Relaxed point defects in InN (P63mc)

Each is one defect in a periodic cell, named by the atoms that it adds and removes. Nearby atoms may have rearranged, and its site needn't be the most stable one. Unless it was free, the lattice is the bulk crystal's, which may come from another functional.

One N vacancy (In36N35, charge +1), relaxed in r2SCAN:
71
Lattice="10.6211 0 0 5.3105 9.1981 0 0 0 11.4988" pbc="T T T"
In 10.618 0.008 0.001
In 8.856 3.058 0.006
N 10.622 0.016 2.192
N 5.31 3.067 2.158
N 8.862 3.061 2.198
N 12.386 3.064 2.188
N 3.544 6.134 2.158
N 7.077 6.131 2.159
N 10.621 6.134 2.159
N 8.851 9.196 2.16
N 12.39 9.197 2.158
In 3.549 2.037 2.862
In 7.071 2.037 2.859
In 10.627 2.048 2.898
In 5.309 5.11 2.867
In 8.85 5.123 2.865
In 12.391 5.124 2.86
In 7.089 8.171 2.867
In 10.62 8.176 2.863
In 14.153 8.174 2.862
N 3.534 2.045 5.034
N 7.095 2.042 5.028
N 5.313 5.113 5.031
N 8.861 5.108 5.029
N 12.387 5.107 5.029
N 7.079 8.189 5.037
N 10.624 8.181 5.029
N 14.166 8.192 5.033
In 1.777 3.073 5.734
In 8.845 3.077 5.738
In 3.552 6.133 5.749
In 10.622 6.146 5.749
In 5.313 9.194 5.738
In 7.075 0 5.752
In 5.317 3.079 5.75
In 7.078 6.131 5.751
In 8.858 9.196 5.751
N 3.542 0 7.913
N 7.082 0.001 7.914
N 10.622 0.021 7.889
N 5.313 3.066 7.913
N 8.863 3.06 7.892
N 12.383 3.062 7.889
N 7.081 6.135 7.916
N 10.622 6.132 7.913
N 14.163 6.138 7.912
In 1.779 1.024 8.626
In 5.311 1.022 8.624
In 8.846 1.023 8.628
In 3.543 4.092 8.618
In 7.085 4.091 8.623
In 10.624 4.096 8.628
In 5.313 7.162 8.616
In 8.854 7.157 8.625
In 12.389 7.157 8.624
N 1.765 1.02 10.786
N 5.304 1.019 10.785
N 8.847 1.02 10.789
N 3.528 4.083 10.785
N 7.088 4.079 10.793
N 10.617 4.083 10.789
N 5.306 7.164 10.781
N 8.845 7.151 10.785
N 12.385 7.15 10.784
In 5.305 3.062 11.483
In 12.381 3.059 11.498
In 7.076 6.132 11.484
In 10.615 6.132 11.487
In 14.155 6.133 11.482
In 8.848 9.193 11.487
In 12.382 9.193 11.485

One In vacancy (In35N36, charge -3), relaxed in r2SCAN:
71
Lattice="10.6211 0 0 5.3105 9.1981 0 0 0 11.4988" pbc="T T T"
In 3.519 0.006 0.003
In 7.085 0.004 0.003
In 5.301 3.08 0.022
In 3.545 6.121 0.022
In 7.061 6.124 0.024
In 10.614 6.112 0.002
In 10.61 0.018 0.052
In 8.855 3.056 0.052
In 12.363 3.053 0.056
N 1.852 3.111 2.13
N 8.776 3.108 2.129
N 5.31 9.11 2.128
N 3.552 -0.001 2.166
N 5.314 3.051 2.184
N 7.101 6.146 2.184
N 10.626 6.14 2.166
N 14.151 6.145 2.184
N 12.381 9.193 2.168
In 5.317 5.114 2.844
In 3.488 2.063 2.855
In 7.138 2.06 2.853
In 8.87 5.053 2.854
In 12.383 5.054 2.854
In 7.041 8.222 2.858
In 10.619 8.175 2.869
In 14.203 8.218 2.856
N 3.56 2.05 5.038
N 7.08 2.047 5.037
N 5.32 5.119 5.028
N 8.859 5.124 5.037
N 12.402 5.127 5.037
N 7.095 8.181 5.04
N 10.627 8.182 5.043
N 14.162 8.179 5.04
N 10.633 2.051 5.159
In 3.54 0.015 5.734
In 7.095 0.012 5.733
In 10.628 0.053 5.695
In 8.897 3.049 5.683
In 5.321 3.072 5.724
In 12.364 3.052 5.687
In 3.546 6.143 5.725
In 7.095 6.144 5.723
In 10.63 6.129 5.733
N 3.542 0.001 7.914
N 1.792 3.078 7.904
N 5.313 3.067 7.9
N 8.833 3.077 7.9
N 3.542 6.133 7.9
N 7.083 6.134 7.899
N 10.623 6.132 7.913
N 5.31 9.176 7.91
N 12.39 9.197 7.913
In 1.754 1.036 8.609
In 5.312 1.031 8.627
In 8.867 1.035 8.608
In 3.543 4.091 8.627
In 7.083 4.091 8.625
In 10.622 4.068 8.606
In 5.313 7.155 8.629
In 8.849 7.154 8.626
In 12.398 7.152 8.626
N 1.762 1.02 10.763
N 5.303 1.024 10.79
N 8.841 1.02 10.762
N 3.537 4.088 10.771
N 7.066 4.091 10.77
N 10.613 4.083 10.761
N 5.303 7.148 10.775
N 12.387 7.149 10.79
N 8.842 7.151 10.789

One In vacancy (In35N36, charge -2, atomic moments summing to 0.7 μB), relaxed in r2SCAN:
71
Lattice="10.6211 0 0 5.3105 9.1981 0 0 0 11.4988" pbc="T T T"
In 7.082 0.002 0.002
In 10.599 0.006 0.038
In 8.841 3.05 0.034
In 5.309 3.07 0.015
In 3.541 6.129 0.014
In 7.057 6.118 0.021
In 10.609 6.117 -0.001
N 8.769 3.12 2.112
N 2.008 3.206 2.063
N 5.315 9.112 2.121
N 5.301 3.048 2.184
N 7.086 6.138 2.181
N 10.61 6.141 2.165
N 14.144 6.135 2.182
N 8.853 9.185 2.165
N 12.379 9.192 2.169
In 3.548 2.004 2.9
In 7.151 2.055 2.859
In 5.313 5.111 2.856
In 8.852 5.058 2.862
In 12.362 5.142 2.902
In 7.036 8.204 2.864
In 10.619 8.176 2.876
In 14.203 8.229 2.861
N 7.084 2.047 5.035
N 5.314 5.116 5.032
N 8.855 5.123 5.038
N 7.092 8.178 5.04
N 10.626 8.182 5.045
N 14.164 8.182 5.037
N 3.556 2.047 5.054
N 10.653 2.063 5.117
N 12.399 5.128 5.056
In 3.537 0.002 5.747
In 7.094 0.012 5.736
In 10.631 0.064 5.687
In 8.907 3.047 5.681
In 5.328 3.072 5.733
In 12.368 3.055 5.726
In 7.091 6.142 5.729
In 10.617 6.133 5.747
In 3.551 6.151 5.736
N 1.788 3.076 7.93
N 5.309 3.063 7.904
N 8.832 3.072 7.896
N 7.079 6.132 7.902
N 10.618 6.133 7.92
N 14.159 6.133 7.908
N 5.307 9.178 7.9
N 8.85 9.195 7.92
N 12.387 9.195 7.913
In 1.751 1.022 8.605
In 5.311 1.026 8.627
In 8.862 1.03 8.605
In 3.548 4.093 8.625
In 7.081 4.089 8.619
In 10.61 4.072 8.603
In 5.311 7.157 8.624
In 8.842 7.15 8.63
In 12.393 7.154 8.627
N 1.758 1.008 10.767
N 5.3 1.019 10.792
N 8.838 1.016 10.759
N 3.538 4.087 10.784
N 7.06 4.088 10.765
N 10.602 4.084 10.766
N 5.299 7.141 10.772
N 8.837 7.146 10.794
N 12.382 7.147 10.792
In 12.363 3.05 11.45
In 8.832 9.196 11.497

One interstitial N atom (In36N37, charge +1, atomic moments summing to 1.5 μB), loosely relaxed in r2SCAN:
73
Lattice="10.6211 0 0 5.3105 9.1981 0 0 0 11.4988" pbc="T T T"
In 5.315 3.07 0.009
N 15.505 8.905 1.743
N 7.051 0.029 2.145
N 3.543 6.085 2.145
N 3.607 0.035 2.152
N 1.827 3.109 2.152
N 5.339 3.086 2.176
N 8.862 3.072 2.153
N 10.628 6.141 2.16
N 7.087 6.153 2.154
N 0.472 0.286 2.464
In 3.569 2.067 2.884
In 7.094 2.057 2.883
In 5.325 5.122 2.882
In 8.852 5.119 2.854
In 12.396 5.12 2.87
In 13.92 8.034 2.939
In 10.635 8.185 2.869
In 10.663 2.341 3.005
In 7.356 8.082 3.004
N 3.56 2.065 5.047
N 7.106 2.066 5.041
N 5.335 5.133 5.04
N 8.877 5.135 5.012
N 12.408 5.138 5.029
N 10.648 8.191 5.028
N 14.188 8.199 5.042
N 10.645 2.108 5.118
N 7.139 8.179 5.116
In 0.039 0.033 5.721
In 7.091 0.027 5.747
In 5.334 3.089 5.749
In 3.56 6.139 5.746
In 10.639 6.153 5.747
In 3.599 0.034 5.784
In 1.821 3.114 5.786
In 8.848 3.114 5.768
In 7.112 6.12 5.766
N 0.008 0.008 7.915
N 3.568 0.008 7.935
N 7.071 0.001 7.899
N 1.788 3.091 7.937
N 5.327 3.079 7.915
N 8.856 3.109 7.918
N 7.117 6.12 7.915
N 10.633 6.143 7.912
N 14.153 6.126 7.896
In 8.827 1.057 8.536
In 5.323 7.12 8.532
In 1.802 1.044 8.586
In 5.326 1.044 8.638
In 3.564 4.096 8.639
In 10.633 4.107 8.629
In 8.868 7.162 8.628
In 12.401 7.164 8.62
In 7.085 4.095 8.654
N 8.795 1.058 10.695
N 5.309 7.083 10.687
N 1.768 1.022 10.762
N 5.302 1.031 10.794
N 3.542 4.075 10.795
N 7.086 4.093 10.814
N 10.627 4.094 10.792
N 8.856 7.159 10.791
N 12.401 7.161 10.787
In 15.885 9.168 11.095
In 3.535 0.003 11.486
In 7.076 0.011 11.476
In 1.767 3.061 11.487
In 8.862 3.066 11.477
In 3.544 6.122 11.476
In 7.082 6.147 11.477
In 10.629 6.14 11.487

One interstitial N atom (In36N37, charge +3), loosely relaxed in r2SCAN:
73
Lattice="10.6211 0 0 5.3105 9.1981 0 0 0 11.4988" pbc="T T T"
In 8.861 3.082 0.01
In 12.39 9.194 0.004
N 3.774 0.051 2.006
N 7.168 5.914 2.003
N 7.208 0.016 2.169
N 1.774 3.034 2.168
N 8.913 2.973 2.175
N 5.328 3.068 2.161
N 10.66 6.128 2.15
N 3.59 6.173 2.167
In 7.577 7.896 2.412
In 3.565 2.036 2.838
In 5.344 5.111 2.839
In 7.087 2.055 2.883
In 8.946 5.02 2.859
In 12.432 5.106 2.866
In 10.759 8.167 2.853
In 10.663 2.115 3.022
In 14.143 8.132 3.014
N 5.763 8.972 3.131
N 6.15 8.75 4.392
N 7.269 8.084 4.608
N 3.468 2.07 4.998
N 7.016 2.102 5.041
N 12.381 5.147 5.015
N 5.273 5.19 5
N 8.825 5.19 5.003
N 10.559 8.19 4.996
N 10.527 2.214 5.147
N 14.004 8.222 5.137
In 3.592 0.083 5.741
In 5.237 3.13 5.706
In 7.053 6.079 5.744
In 10.617 6.158 5.732
In 6.939 0.071 5.772
In 12.37 3.138 5.778
In 8.732 3.191 5.775
In 14.116 6.163 5.772
In 10.169 0.298 6.004
N 3.511 0.018 7.876
N 7.039 0.031 7.921
N 5.252 3.115 7.865
N 8.816 3.111 7.924
N 12.37 3.121 7.929
N 7.066 6.171 7.88
N 10.613 6.153 7.889
N 14.123 6.152 7.923
N 10.567 0.05 8.071
In 1.788 1.095 8.574
In 5.29 1.087 8.585
In 7.027 4.098 8.585
In 10.592 4.125 8.628
In 5.274 7.132 8.571
In 8.856 7.17 8.584
In 12.363 7.187 8.625
In 8.726 1.111 8.68
In 3.513 4.125 8.654
N 5.372 1.06 10.727
N 7.084 4.02 10.727
N 8.851 7.162 10.748
N 1.809 1.05 10.769
N 8.846 1.035 10.836
N 3.532 4.101 10.816
N 10.609 4.098 10.787
N 5.318 7.116 10.768
N 12.387 7.17 10.785
In 5.335 9.192 11.049
In 3.624 0.031 11.345
In 7.105 6.05 11.344
In 5.306 3.073 11.493
In 12.371 3.093 11.496
In 10.622 6.142 11.476
In 14.14 6.149 11.495

One interstitial N atom (In36N37, charge -1), loosely relaxed in r2SCAN:
73
Lattice="10.6211 0 0 5.3105 9.1981 0 0 0 11.4988" pbc="T T T"
In 5.342 3.073 0.033
In 10.642 6.149 0
N 15.633 8.849 1.926
N 3.595 0.038 2.115
N 7.046 0.023 2.13
N 1.84 3.117 2.118
N 3.536 6.033 2.122
N 5.353 3.076 2.198
N 8.883 3.076 2.155
N 10.626 6.143 2.172
N 7.097 6.162 2.153
In 7.12 2.038 2.882
In 3.559 2.056 2.88
In 5.332 5.126 2.88
In 8.849 5.119 2.868
In 12.395 5.114 2.872
In 13.95 8.017 2.884
In 10.627 8.199 2.862
N 0.314 0.258 2.992
In 10.698 2.349 3.014
In 7.314 8.125 2.985
N 3.563 2.063 5.048
N 7.121 2.057 5.044
N 5.339 5.132 5.042
N 8.868 5.131 5.027
N 12.415 5.139 5.032
N 10.646 8.196 5.024
N 14.137 8.156 5.012
N 10.652 2.192 5.148
N 7.196 8.146 5.126
In 0.036 0.036 5.491
In 7.101 0.01 5.746
In 5.346 3.084 5.734
In 10.637 6.155 5.732
In 3.603 0.029 5.798
In 1.835 3.123 5.81
In 8.847 3.119 5.799
In 3.565 6.143 5.754
In 7.112 6.124 5.791
N 0.022 0.014 7.762
N 7.098 0.006 7.904
N 5.35 3.084 7.901
N 8.864 3.099 7.949
N 3.554 6.134 7.912
N 7.113 6.126 7.947
N 10.643 6.145 7.901
N 3.584 0.021 7.955
N 1.808 3.095 7.961
In 8.894 1.024 8.547
In 5.332 7.191 8.538
In 1.771 1.021 8.565
In 5.353 1.053 8.632
In 3.594 4.1 8.636
In 10.644 4.111 8.629
In 8.879 7.167 8.622
In 12.411 7.166 8.616
In 7.097 4.099 8.672
N 1.797 1.038 10.743
N 8.86 1.041 10.711
N 5.328 7.144 10.7
N 5.344 1.049 10.785
N 3.586 4.088 10.786
N 7.109 4.103 10.83
N 10.646 4.109 10.792
N 8.877 7.165 10.786
N 12.413 7.164 10.782
In 0.016 0.004 11.345
In 3.57 0.02 11.452
In 7.115 0.018 11.468
In 1.8 3.078 11.458
In 8.887 3.058 11.479
In 3.572 6.139 11.46
In 7.09 6.165 11.475

One interstitial N atom (In36N37, charge -3), loosely relaxed in r2SCAN:
73
Lattice="10.6211 0 0 5.3105 9.1981 0 0 0 11.4988" pbc="T T T"
In 5.278 3.034 0.049
In 8.886 3.034 0.047
In 7.08 6.158 0.027
N 7.08 0.008 2.144
N 12.392 3.147 2.061
N 15.872 9.146 2.054
N 8.913 9.158 2.055
N 5.264 3.031 2.21
N 8.906 3.026 2.207
N 3.553 6.12 2.15
N 10.609 6.124 2.153
N 7.085 6.166 2.186
In 12.391 5.11 2.846
In 10.616 8.179 2.839
In 14.164 8.174 2.833
In 7.083 2.053 2.881
In 5.325 5.096 2.881
In 8.84 5.091 2.882
In 3.422 1.982 2.98
In 10.74 1.973 2.971
In 7.083 8.262 2.956
N 1.766 0.973 4.045
N 7.095 2.051 5.04
N 5.31 5.117 5.038
N 8.866 5.112 5.039
N 12.396 5.125 5.015
N 10.596 8.217 5.009
N 14.202 8.211 5.003
N 3.724 2.203 5.199
N 10.463 2.198 5.195
N 7.102 7.898 5.168
In 0.14 0.068 5.604
In 3.417 0.079 5.605
In 7.091 0.002 5.698
In 1.781 3.008 5.661
In 10.622 6.163 5.699
In 14.171 6.16 5.7
In 5.417 3.129 5.831
In 8.769 3.125 5.834
In 7.086 5.994 5.847
N 0.012 0.002 7.846
N 3.539 0.007 7.846
N 12.397 3.081 7.883
N 3.544 6.137 7.882
N 10.625 6.139 7.88
N 12.397 9.193 7.88
N 5.365 3.092 7.999
N 8.814 3.091 8
N 7.087 6.065 8.01
In 1.775 1.03 8.567
In 5.302 1.018 8.573
In 8.873 1.015 8.574
In 3.548 4.087 8.587
In 10.629 4.09 8.59
In 5.323 7.169 8.573
In 8.849 7.172 8.571
In 12.396 7.154 8.6
In 7.089 4.075 8.798
N 1.768 1.02 10.729
N 5.321 1.021 10.738
N 8.84 1.02 10.738
N 3.558 4.089 10.749
N 5.31 7.133 10.737
N 8.849 7.137 10.736
N 10.606 4.092 10.751
N 12.391 7.146 10.771
N 7.083 4.071 10.938
In 5.302 9.185 11.444
In 8.855 9.189 11.445
In 7.079 0.004 11.48
In 12.392 3.072 11.451
In 3.549 6.122 11.486
In 10.607 6.125 11.488

One interstitial N atom (In36N37, charge +2, atomic moments summing to 0.7 μB), loosely relaxed in r2SCAN:
73
Lattice="10.6211 0 0 5.3105 9.1981 0 0 0 11.4988" pbc="T T T"
N 15.487 8.915 1.739
N 3.602 0.047 2.152
N 7.042 0.039 2.152
N 1.812 3.086 2.159
N 5.336 3.1 2.164
N 8.863 3.078 2.16
N 3.549 6.112 2.156
N 7.101 6.147 2.154
N 10.639 6.146 2.165
N 0.406 0.249 2.417
In 3.582 2.079 2.894
In 7.085 2.075 2.892
In 5.335 5.128 2.89
In 8.867 5.121 2.869
In 12.396 5.109 2.876
In 10.622 8.19 2.877
In 10.645 2.396 3.045
In 7.416 8.046 3.002
In 13.8 7.996 3.003
N 3.564 2.071 5.047
N 7.1 2.071 5.042
N 5.337 5.136 5.039
N 8.881 5.129 5.024
N 12.407 5.133 5.03
N 10.637 8.191 5.03
N 10.642 2.089 5.122
N 7.117 8.189 5.082
N 14.168 8.193 5.057
In 0.021 0.021 5.749
In 3.591 0.043 5.773
In 7.069 0.041 5.759
In 1.823 3.111 5.786
In 5.333 3.097 5.757
In 8.842 3.11 5.777
In 3.561 6.122 5.755
In 7.114 6.12 5.76
In 10.642 6.155 5.757
N 3.57 0.006 7.917
N 7.072 0.007 7.903
N 1.786 3.093 7.929
N 5.327 3.084 7.92
N 8.863 3.099 7.921
N 7.123 6.122 7.905
N 10.637 6.144 7.918
N 14.152 6.124 7.898
N 5.322 9.195 7.948
In 8.817 1.061 8.536
In 5.327 7.087 8.523
In 5.323 1.049 8.633
In 1.827 1.056 8.562
In 3.56 4.095 8.641
In 7.093 4.095 8.644
In 10.636 4.11 8.632
In 8.874 7.165 8.627
In 12.402 7.168 8.62
N 8.824 1.045 10.724
N 5.322 7.078 10.699
N 1.786 1.024 10.752
N 5.313 1.034 10.791
N 3.54 4.081 10.8
N 7.098 4.088 10.804
N 10.632 4.095 10.795
N 8.864 7.162 10.792
N 12.406 7.166 10.787
In 5.3 9.158 10.936
In 3.553 0.002 11.478
In 7.078 0.006 11.474
In 5.319 3.076 11.495
In 8.874 3.072 11.481
In 12.388 3.065 11.482
In 3.539 6.129 11.474
In 7.105 6.136 11.474
In 10.637 6.142 11.488

One interstitial N atom (In36N37, charge -2, atomic moments summing to 0.8 μB), loosely relaxed in r2SCAN:
73
Lattice="10.6211 0 0 5.3105 9.1981 0 0 0 11.4988" pbc="T T T"
In 8.885 3.049 0.035
In 5.294 3.051 0.011
In 7.088 6.16 0.03
N 7.095 0.013 2.148
N 12.414 3.153 2.056
N 10.615 6.137 2.148
N 8.923 9.192 2.076
N 15.907 9.184 2.121
N 8.916 3.05 2.196
N 5.312 3.068 2.17
N 3.562 6.14 2.152
N 7.099 6.195 2.19
In 12.398 5.126 2.841
In 10.63 8.186 2.844
In 3.499 2.04 2.905
In 7.104 2.06 2.87
In 5.339 5.122 2.874
In 8.845 5.109 2.881
In 14.174 8.186 2.856
In 10.745 2.018 2.956
In 7.11 8.287 2.971
N 1.864 1.077 4.116
N 7.089 2.03 5.029
N 5.301 5.106 5.032
N 8.852 5.097 5.045
N 12.377 5.078 5.01
N 10.577 8.193 5.012
N 14.152 8.169 5.023
N 3.742 2.174 5.126
N 10.442 2.095 5.157
N 7.036 7.946 5.161
In 3.422 0.058 5.625
In 1.772 2.96 5.636
In 0.045 0.006 5.696
In 10.619 6.14 5.704
In 14.147 6.117 5.707
In 12.372 9.188 5.712
In 5.425 3.12 5.808
In 8.771 3.095 5.814
In 7.072 6.015 5.829
N 3.525 0.002 7.846
N 1.768 3.054 7.854
N 3.537 6.126 7.887
N 10.62 6.133 7.882
N 12.388 9.19 7.891
N 15.921 9.184 7.899
N 5.35 3.079 7.97
N 8.817 3.075 7.979
N 7.078 6.077 7.993
In 1.762 1.017 8.585
In 5.293 1.01 8.576
In 8.853 1.013 8.606
In 3.533 4.073 8.573
In 10.629 4.081 8.578
In 5.31 7.149 8.607
In 12.391 7.148 8.603
In 8.847 7.166 8.579
In 7.088 4.077 8.757
N 1.768 1.02 10.747
N 5.321 1.024 10.74
N 3.558 4.092 10.735
N 10.612 4.094 10.741
N 8.852 7.149 10.743
N 8.849 1.02 10.77
N 5.311 7.145 10.771
N 12.392 7.148 10.773
N 7.092 4.086 10.899
In 12.395 3.079 11.439
In 7.078 0.003 11.483
In 3.546 6.121 11.486
In 10.61 6.127 11.481
In 5.311 9.192 11.486
In 8.858 9.196 11.454

One interstitial In atom (In37N36, charge +3), loosely relaxed in r2SCAN:
73
Lattice="10.6211 0 0 5.3105 9.1981 0 0 0 11.4988" pbc="T T T"
In 1.769 3.049 0.006
In 10.633 6.132 0.004
In 14.149 6.133 0.004
In 8.844 9.194 0.001
In 12.39 9.179 0.004
N 5.475 3.157 2.044
N 8.697 3.165 2.045
N 7.091 5.947 2.049
N 0.074 0.04 2.243
N 10.64 6.136 2.179
N 14.158 6.135 2.178
N 12.396 9.188 2.178
N 3.47 0.042 2.251
N 1.776 2.969 2.26
In 3.814 2.191 2.671
In 10.356 2.187 2.67
In 7.079 7.876 2.67
In 7.087 2.017 2.876
In 5.291 5.124 2.877
In 8.885 5.128 2.878
In 12.397 5.108 2.903
In 10.627 8.174 2.9
In 14.162 8.173 2.9
In 1.778 1.032 3.897
N 3.478 2.007 4.965
N 10.701 2.006 4.962
N 7.09 2.051 5.03
N 5.32 5.117 5.03
N 8.861 5.119 5.03
N 7.087 8.274 4.96
N 12.4 5.148 5.053
N 10.657 8.164 5.05
N 14.143 8.165 5.051
In 5.315 3.072 5.741
In 8.865 3.072 5.739
In 7.09 6.148 5.735
In 7.089 0.012 5.772
In 3.553 6.137 5.776
In 10.627 6.137 5.779
In 12.401 3.208 5.881
In 8.977 9.139 5.879
In 15.822 9.139 5.879
N 7.084 0 7.928
N 5.283 3.047 7.889
N 8.885 3.048 7.888
N 3.546 6.13 7.932
N 10.625 6.13 7.935
N 7.085 6.17 7.884
N 0.002 0 7.984
N 1.773 3.066 7.984
N 8.855 9.196 7.984
In 7.084 4.091 8.497
In 12.397 7.155 8.641
In 1.774 1.022 8.668
In 5.33 1.018 8.657
In 8.838 1.02 8.656
In 3.548 4.103 8.66
In 10.62 4.103 8.661
In 5.305 7.142 8.657
In 8.865 7.142 8.658
N 7.078 4.082 10.637
N 1.769 1.013 10.825
N 5.306 1.008 10.821
N 8.851 1.01 10.819
N 3.529 4.081 10.824
N 10.628 4.081 10.825
N 12.391 7.148 10.797
N 5.305 7.152 10.819
N 8.854 7.151 10.822
In 5.348 3.082 11.378
In 8.809 3.084 11.378
In 7.079 6.08 11.382
In 5.312 9.194 11.497

N in place of one In atom (In35N37, charge +2), loosely relaxed in r2SCAN:
72
Lattice="10.6211 0 0 5.3105 9.1981 0 0 0 11.4988" pbc="T T T"
In 10.607 0.122 0.009
In 8.946 3.001 0.009
In 7.11 6.156 0.008
In 1.816 3.101 0.054
N 3.516 0.031 2.144
N 1.898 3.148 2.149
N 5.412 3.104 2.149
N 10.627 6.109 2.142
N 3.618 6.212 2.149
N 12.334 9.173 2.139
N 7.129 6.172 2.196
N 10.403 0.542 2.425
N 9.2 2.615 2.423
In 3.558 2.098 2.82
In 12.437 5.112 2.817
In 7.017 1.959 2.908
In 5.344 5.138 2.879
In 8.922 5.124 2.937
In 10.562 8.151 2.865
In 14.048 8.176 2.908
In 7.114 8.254 2.935
N 10.01 1.7 3.074
N 10.313 1.875 4.392
N 3.55 2.026 5
N 7.035 2.014 5.038
N 5.302 5.117 5.042
N 12.369 5.147 4.997
N 10.586 8.168 5.025
N 14.102 8.167 5.038
N 8.839 5.114 5.058
N 7.068 8.181 5.056
In 1.857 3.131 5.623
In 8.781 3.071 5.663
In 15.89 9.152 5.661
In 3.536 0.012 5.769
In 5.297 3.082 5.762
In 7.058 6.132 5.779
In 10.617 6.143 5.77
In 14.156 6.13 5.761
In 12.341 9.181 5.779
N 10.61 0.042 7.823
N 8.873 3.049 7.825
N 12.373 3.065 7.794
N 3.528 0.012 7.923
N 5.332 3.08 7.923
N 7.074 6.137 7.947
N 10.617 6.129 7.924
N 14.175 6.158 7.921
N 12.368 9.194 7.93
In 1.756 1.048 8.596
In 5.296 1.038 8.632
In 8.834 1.021 8.586
In 3.543 4.101 8.597
In 7.117 4.086 8.645
In 10.627 4.078 8.596
In 12.388 7.15 8.632
In 5.318 7.201 8.642
In 8.854 7.168 8.631
N 3.582 4.119 10.747
N 5.296 1.042 10.79
N 8.818 1.009 10.765
N 1.756 1.065 10.775
N 10.644 4.067 10.776
N 12.395 7.142 10.791
N 8.863 7.17 10.787
N 7.175 4.076 10.854
N 5.342 7.25 10.85
In 3.522 0.018 11.466
In 5.337 3.088 11.476
In 10.619 6.122 11.465
In 3.567 6.155 11.475
In 12.353 9.184 11.464

N in place of one In atom (In35N37, charge +3, atomic moments summing to 0.7 μB), loosely relaxed in r2SCAN:
72
Lattice="10.6211 0 0 5.3105 9.1981 0 0 0 11.4988" pbc="T T T"
In 10.596 0.115 0.018
In 8.932 2.995 0.016
In 7.107 6.154 0.007
N 2.088 3.26 2.04
N 3.506 0.02 2.137
N 5.394 3.1 2.147
N 10.614 6.108 2.136
N 3.604 6.2 2.148
N 12.331 9.172 2.128
N 7.118 6.162 2.194
N 10.422 0.55 2.409
N 9.217 2.634 2.408
In 3.629 2.034 2.868
In 7.021 1.955 2.907
In 5.339 5.136 2.89
In 8.908 5.126 2.944
In 12.416 5.21 2.87
In 10.558 8.149 2.87
In 7.11 8.235 2.941
In 14.047 8.185 2.906
N 10.036 1.719 3.059
N 10.333 1.888 4.382
N 3.539 2.024 5.018
N 7.034 2.014 5.032
N 5.293 5.112 5.045
N 12.366 5.14 5.019
N 10.586 8.168 5.023
N 14.102 8.17 5.031
N 8.831 5.113 5.063
N 7.062 8.173 5.059
In 1.867 3.137 5.685
In 8.78 3.07 5.67
In 15.889 9.153 5.665
In 5.304 3.086 5.775
In 3.543 6.139 5.774
In 7.049 6.126 5.79
In 10.601 6.147 5.777
In 8.84 9.192 5.773
In 12.339 9.181 5.777
N 10.604 0.04 7.823
N 8.868 3.042 7.827
N 12.372 3.064 7.834
N 3.525 0.005 7.924
N 5.33 3.075 7.934
N 10.612 6.127 7.927
N 14.172 6.16 7.932
N 12.367 9.192 7.927
N 7.069 6.132 7.957
In 1.75 1.026 8.592
In 5.294 1.028 8.627
In 8.831 1.017 8.591
In 3.55 4.105 8.592
In 7.117 4.082 8.647
In 10.605 4.081 8.594
In 5.317 7.202 8.644
In 8.848 7.162 8.633
In 12.38 7.151 8.629
N 1.749 1.046 10.774
N 5.287 1.037 10.786
N 8.812 1.005 10.769
N 3.586 4.122 10.757
N 10.624 4.07 10.776
N 12.387 7.136 10.787
N 8.857 7.166 10.787
N 7.169 4.074 10.859
N 5.338 7.248 10.856
In 1.806 3.095 11.417
In 3.523 0.009 11.457
In 5.342 3.076 11.466
In 10.612 6.126 11.457
In 14.18 6.166 11.468
In 12.345 9.179 11.452

In in place of one N atom (In37N35, charge +2), loosely relaxed in r2SCAN:
72
Lattice="10.6211 0 0 5.3105 9.1981 0 0 0 11.4988" pbc="T T T"
In 10.616 6.167 0.02
In 5.309 9.173 0.032
In 8.878 9.176 0.008
In 12.356 9.177 0.01
In 1.77 3.055 0.053
In 8.851 3.055 0.053
N 5.314 3.06 2.148
N 3.549 6.099 2.113
N 7.07 6.098 2.116
N 1.769 3.038 2.242
N 8.884 3.032 2.247
N 10.62 6.146 2.169
N 5.318 9.128 2.208
N 8.875 9.179 2.158
N 12.372 9.183 2.16
In 3.573 2.009 2.83
In 7.063 2.017 2.825
In 5.308 5.097 2.845
In 8.851 5.122 2.81
In 12.387 5.125 2.804
In 7.134 8.122 2.802
In 14.115 8.127 2.794
In 10.642 1.961 2.864
In 10.623 8.167 2.898
N 3.618 1.997 5.005
N 7.016 2.011 4.997
N 5.3 5.113 5.021
N 8.833 5.225 4.972
N 12.39 5.215 4.975
N 7.17 8.134 4.966
N 14.086 8.147 4.967
N 10.627 8.178 5.052
In 5.322 8.909 5.488
In 2.175 3.315 5.676
In 8.461 3.323 5.687
In 3.556 6.159 5.748
In 10.611 6.153 5.75
In 5.316 3.084 5.761
In 7.051 6.152 5.751
In 8.872 9.176 5.758
In 12.376 9.189 5.755
In 10.612 2.115 6.745
N 10.617 0.122 7.812
N 8.896 3.041 7.923
N 12.332 3.042 7.903
N 5.309 3.071 7.918
N 7.077 6.137 7.908
N 14.154 6.142 7.905
N 10.616 6.151 7.904
N 8.87 9.185 7.91
N 12.369 9.189 7.907
In 5.31 1.025 8.635
In 5.308 7.174 8.594
In 8.852 7.156 8.633
In 12.382 7.16 8.63
In 3.565 4.11 8.653
In 7.056 4.107 8.668
In 1.882 0.961 8.753
In 8.734 0.962 8.763
In 10.616 4.231 8.785
N 5.306 7.172 10.735
N 5.308 1.022 10.78
N 3.52 4.067 10.789
N 7.097 4.068 10.805
N 8.846 7.148 10.779
N 12.387 7.15 10.777
N 1.772 1.013 10.861
N 8.848 1.01 10.87
N 10.623 4.091 10.889
In 5.307 3.056 11.488
In 3.54 6.13 11.452
In 7.069 6.13 11.457
